Relaxed surfaces of PrNiGe (P4/nmm)

Miller indices refer to the conventional cell with roughly a = 4.2 Å, c = 6.8 Å. A slab's termination, or an adsorbate's site, needn't be the most stable one. Unless it was free, the lattice is the bulk crystal's, which may come from another functional.

A (001) slab (4 Ge, 4 Ni and 4 Pr atoms), relaxed in RPBE:
12
Lattice="4.2968 0 0 0 4.2968 0 0 0 26.6486" pbc="T T F"
Pr 3.223 3.223 7.833
Ge 1.074 1.074 8.602
Ni 3.223 1.074 9.866
Ni 1.074 3.223 9.866
Ge 3.223 3.223 11.188
Pr 1.074 1.074 12.005
Pr 3.223 3.223 14.643
Ge 1.074 1.074 15.461
Ni 3.223 1.074 16.783
Ni 1.074 3.223 16.783
Ge 3.223 3.223 18.047
Pr 1.074 1.074 18.815

A (001) slab with H added as an adsorbate (8 Ge, 1 H, 8 Ni and 8 Pr atoms), relaxed in RPBE with the first 14 atoms held:
25
Lattice="4.2968 4.2968 0 -4.2968 4.2968 0 0 0 26.6486" pbc="T T F"
Pr -1.074 3.223 6.583
Pr 3.223 3.223 6.583
Ge 1.074 1.074 7.352
Ge 1.074 5.371 7.352
Ni -1.074 1.074 8.616
Ni -3.223 3.223 8.616
Ni 1.074 3.223 8.616
Ni -1.074 5.371 8.616
Ge -1.074 3.223 9.938
Ge 3.223 3.223 9.938
Pr 1.074 1.074 10.755
Pr 1.074 5.371 10.755
Pr -1.074 3.223 13.393
Pr 3.223 3.223 13.393
Ge -3.223 5.367 14.275
Ge 1.074 5.377 14.274
Ni -3.223 3.224 15.537
Ni 1.074 3.226 15.519
Ni -1.075 5.362 15.556
Ni 3.223 5.362 15.556
Ge -0.984 3.216 16.765
Ge 3.133 3.216 16.765
Pr -3.223 5.164 17.726
Pr 1.074 5.571 17.725
H 1.074 7.516 19.101

A (001) slab with H added as an adsorbate (8 Ge, 1 H, 8 Ni and 8 Pr atoms), relaxed in RPBE with the first 14 atoms held:
25
Lattice="4.2968 4.2968 0 -4.2968 4.2968 0 0 0 26.6486" pbc="T T F"
Pr -1.074 3.223 6.583
Pr 3.223 3.223 6.583
Ge 1.074 1.074 7.352
Ge 1.074 5.371 7.352
Ni -1.074 1.074 8.616
Ni -3.223 3.223 8.616
Ni 1.074 3.223 8.616
Ni -1.074 5.371 8.616
Ge -1.074 3.223 9.938
Ge 3.223 3.223 9.938
Pr 1.074 1.074 10.755
Pr 1.074 5.371 10.755
Pr -1.074 3.223 13.393
Pr 3.223 3.223 13.393
Ge 1.074 1.074 14.22
Ge 1.074 5.371 14.22
Ni -1.074 1.125 15.566
Ni -3.172 3.223 15.566
Ni 1.023 3.223 15.566
Ni -1.074 5.32 15.566
Ge 3.223 3.223 16.664
Ge -1.074 3.223 16.886
Pr 1.074 1.074 17.589
Pr 1.074 5.371 17.589
H 3.223 3.223 18.421

A (001) slab with O added as an adsorbate (8 Ge, 8 Ni, 1 O and 8 Pr atoms), relaxed in RPBE with the first 14 atoms held:
25
Lattice="4.2968 4.2968 0 -4.2968 4.2968 0 0 0 26.6486" pbc="T T F"
Pr -1.074 3.223 6.583
Pr 3.223 3.223 6.583
Ge 1.074 1.074 7.352
Ge 1.074 5.371 7.352
Ni -1.074 1.074 8.616
Ni -3.223 3.223 8.616
Ni 1.074 3.223 8.616
Ni -1.074 5.371 8.616
Ge -1.074 3.223 9.938
Ge 3.223 3.223 9.938
Pr 1.074 1.074 10.755
Pr 1.074 5.371 10.755
Pr -1.074 3.223 13.393
Pr 3.223 3.223 13.393
Ge 1.074 1.096 14.302
Ge 1.074 5.361 14.306
Ni -3.223 3.236 15.482
Ni 1.074 3.231 15.55
Ni -1.075 5.351 15.601
Ni 3.223 5.351 15.601
Ge -1.199 3.205 16.735
Ge -0.949 7.502 16.735
Pr 1.074 1.388 17.927
Pr 1.074 5.043 17.926
O 1.074 3.215 19.171

A (001) slab with O added as an adsorbate (8 Ge, 8 Ni, 1 O and 8 Pr atoms), relaxed in RPBE with the first 14 atoms held:
25
Lattice="4.2968 4.2968 0 -4.2968 4.2968 0 0 0 26.6486" pbc="T T F"
Pr -1.074 3.223 6.583
Pr 3.223 3.223 6.583
Ge 1.074 1.074 7.352
Ge 1.074 5.371 7.352
Ni -1.074 1.074 8.616
Ni -3.223 3.223 8.616
Ni 1.074 3.223 8.616
Ni -1.074 5.371 8.616
Ge -1.074 3.223 9.938
Ge 3.223 3.223 9.938
Pr 1.074 1.074 10.755
Pr 1.074 5.371 10.755
Pr -1.074 3.223 13.393
Pr 3.223 3.223 13.393
Ge -3.241 5.344 14.246
Ge 1.056 5.398 14.246
Ni 1.164 3.223 15.412
Ni -3.068 3.223 15.607
Ni -1.137 5.378 15.588
Ni 3.159 5.364 15.588
Ge -0.907 7.519 16.692
Ge -1.021 3.223 16.845
Pr 1.221 1.298 17.698
Pr 1.221 5.147 17.698
O 2.424 3.223 18.468

A (001) slab with O added as an adsorbate (8 Ge, 8 Ni, 1 O and 8 Pr atoms), relaxed in RPBE with the first 14 atoms held:
25
Lattice="4.2968 4.2968 0 -4.2968 4.2968 0 0 0 26.6486" pbc="T T F"
Pr -1.074 3.223 6.583
Pr 3.223 3.223 6.583
Ge 1.074 1.074 7.352
Ge 1.074 5.371 7.352
Ni -1.074 1.074 8.616
Ni -3.223 3.223 8.616
Ni 1.074 3.223 8.616
Ni -1.074 5.371 8.616
Ge -1.074 3.223 9.938
Ge 3.223 3.223 9.938
Pr 1.074 1.074 10.755
Pr 1.074 5.371 10.755
Pr -1.074 3.223 13.393
Pr 3.223 3.223 13.393
Ge 1.074 1.074 14.23
Ge 1.074 5.371 14.23
Ni -1.074 1.112 15.553
Ni -3.185 3.223 15.553
Ni 1.037 3.223 15.553
Ni -1.074 5.334 15.553
Ge 3.223 3.223 16.609
Ge -1.074 3.223 16.896
Pr 1.074 1.074 17.67
Pr 1.074 5.371 17.67
O 3.223 3.223 18.464

A (001) slab (8 Ge, 8 Ni and 8 Pr atoms), relaxed in RPBE with the first 14 atoms held:
24
Lattice="4.2968 4.2968 0 -4.2968 4.2968 0 0 0 26.6486" pbc="T T F"
Pr -1.074 3.223 6.583
Pr 3.223 3.223 6.583
Ge 1.074 1.074 7.352
Ge 1.074 5.371 7.352
Ni -1.074 1.074 8.616
Ni -3.223 3.223 8.616
Ni 1.074 3.223 8.616
Ni -1.074 5.371 8.616
Ge -1.074 3.223 9.938
Ge 3.223 3.223 9.938
Pr 1.074 1.074 10.755
Pr 1.074 5.371 10.755
Pr -1.074 3.223 13.393
Pr 3.223 3.223 13.393
Ge 1.074 1.075 14.213
Ge 1.074 5.371 14.213
Ni -1.074 1.073 15.53
Ni -3.223 3.224 15.53
Ni 1.074 3.223 15.53
Ni -1.074 5.37 15.53
Ge -1.074 3.222 16.795
Ge 3.223 3.222 16.795
Pr 1.074 1.074 17.561
Pr 1.074 5.371 17.56
